Relaxed structures: P63/mmc Tb(0001) on Im-3m Nb(100)

7 cells of Tb(0001) on 8 of Nb(100), with [1-100] along [001]; the film is strained by +4.6% and +3.5% in the plane and −2.5% along its normal. The learned potential PET-MAD placed the film on the substrate, for up to three pairs of terminations. DFT then relaxed up to 6 Å on each side of the interface, with the rest of the substrate held and the rest of the film rigid, and the same atoms of each slab alone.

The interface (Nb56Tb35), relaxed in r2SCAN+rVV10:
91
Lattice="-6.5885 0 0 -3.2942 -13.177 0 0 0 36" pbc="T T F"
Nb -6.592 -9.889 6.522
Nb -3.298 -9.889 6.522
Nb -6.592 -6.595 6.522
Nb -3.298 -6.595 6.522
Nb -6.592 -3.3 6.522
Nb -3.298 -3.3 6.522
Nb -3.298 -0.006 6.522
Nb -0.004 -0.006 6.522
Nb -8.237 -11.532 7.988
Nb -4.943 -11.532 7.988
Nb -8.237 -8.238 7.988
Nb -4.943 -8.238 7.988
Nb -4.943 -4.944 7.988
Nb -1.649 -4.944 7.988
Nb -4.943 -1.65 7.988
Nb -1.649 -1.65 7.988
Nb -6.588 -9.882 9.648
Nb -3.294 -9.882 9.648
Nb -6.588 -6.588 9.648
Nb -3.294 -6.588 9.648
Nb -6.588 -3.293 9.648
Nb -3.294 -3.293 9.648
Nb -3.294 0.001 9.648
Nb 0.001 0.001 9.648
Nb -8.236 -11.53 11.312
Nb -4.941 -11.53 11.312
Nb -8.236 -8.236 11.312
Nb -4.941 -8.236 11.312
Nb -4.941 -4.941 11.312
Nb -1.647 -4.941 11.312
Nb -4.941 -1.647 11.312
Nb -1.647 -1.647 11.312
Nb -6.575 -9.869 12.923
Nb -6.572 -6.58 12.936
Nb -3.314 -9.882 12.952
Nb -3.314 -6.569 12.963
Nb -6.583 -3.283 12.977
Nb -3.297 -3.266 12.985
Nb -6.596 -0.036 12.967
Nb -3.288 -0.012 12.98
Nb -8.231 -11.582 14.574
Nb -4.947 -11.502 14.564
Nb -8.241 -8.222 14.553
Nb -4.919 -8.232 14.643
Nb -4.952 -4.949 14.605
Nb -1.632 -4.877 14.61
Nb -4.929 -1.636 14.663
Nb -1.655 -1.629 14.675
Nb -3.107 -10.048 16.087
Nb -6.772 -9.781 16.12
Nb -6.754 -6.725 16.113
Nb -3.14 -6.437 16.091
Nb -3.438 -13.156 16.164
Nb -6.426 -12.903 16.212
Nb -3.449 -3.372 16.201
Nb -6.442 -3.313 16.17
Tb -4.997 -10.324 18.329
Tb -4.979 -5.887 18.314
Tb -1.671 -4.669 18.309
Tb -8.329 -11.742 18.367
Tb -8.506 -8.203 18.37
Tb -5.032 -2.084 18.405
Tb -1.748 -1.082 18.408
Tb -6.158 -8.154 21.037
Tb -6.171 -11.999 21.128
Tb -2.895 -10.037 21.212
Tb -2.886 -6.3 21.189
Tb -6.177 -4.339 21.155
Tb -2.881 -2.597 21.18
Tb -6.176 -0.583 21.199
Tb -8.365 -11.937 23.895
Tb -5.071 -10.055 23.895
Tb -8.365 -8.172 23.895
Tb -5.071 -6.29 23.895
Tb -1.777 -4.408 23.895
Tb -5.071 -2.525 23.895
Tb -1.777 -0.643 23.895
Tb -6.179 -11.941 26.679
Tb -2.884 -10.059 26.679
Tb -6.179 -8.176 26.679
Tb -2.884 -6.294 26.679
Tb -6.179 -4.411 26.679
Tb -2.884 -2.529 26.679
Tb -6.179 -0.646 26.679
Tb -8.361 -11.949 29.343
Tb -5.067 -10.066 29.343
Tb -8.361 -8.184 29.343
Tb -5.067 -6.301 29.343
Tb -1.772 -4.419 29.343
Tb -5.067 -2.537 29.343
Tb -1.772 -0.654 29.343

The strained slab of P63/mmc Tb(0001) alone (Tb35), relaxed in r2SCAN+rVV10:
35
Lattice="-6.5885 0 0 -3.2942 -13.177 0 0 0 24" pbc="T T F"
Tb -8.315 -11.937 6.552
Tb -5.021 -10.055 6.552
Tb -8.315 -8.172 6.552
Tb -5.021 -6.29 6.552
Tb -1.727 -4.408 6.552
Tb -5.021 -2.525 6.552
Tb -1.727 -0.643 6.552
Tb -6.133 -11.93 9.215
Tb -2.839 -10.047 9.215
Tb -6.133 -8.165 9.215
Tb -2.839 -6.282 9.215
Tb -6.133 -4.4 9.215
Tb -2.839 -2.518 9.215
Tb -6.133 -0.635 9.215
Tb -8.319 -11.927 12
Tb -5.025 -10.044 12
Tb -8.319 -8.162 12
Tb -5.025 -6.279 12
Tb -1.731 -4.397 12
Tb -5.025 -2.514 12
Tb -1.731 -0.632 12
Tb -6.133 -11.93 14.785
Tb -2.839 -10.048 14.785
Tb -6.133 -8.165 14.785
Tb -2.839 -6.283 14.785
Tb -6.133 -4.401 14.785
Tb -2.839 -2.518 14.785
Tb -6.133 -0.636 14.785
Tb -8.315 -11.938 17.448
Tb -5.021 -10.055 17.448
Tb -8.315 -8.173 17.448
Tb -5.021 -6.29 17.448
Tb -1.726 -4.408 17.448
Tb -5.021 -2.526 17.448
Tb -1.726 -0.643 17.448
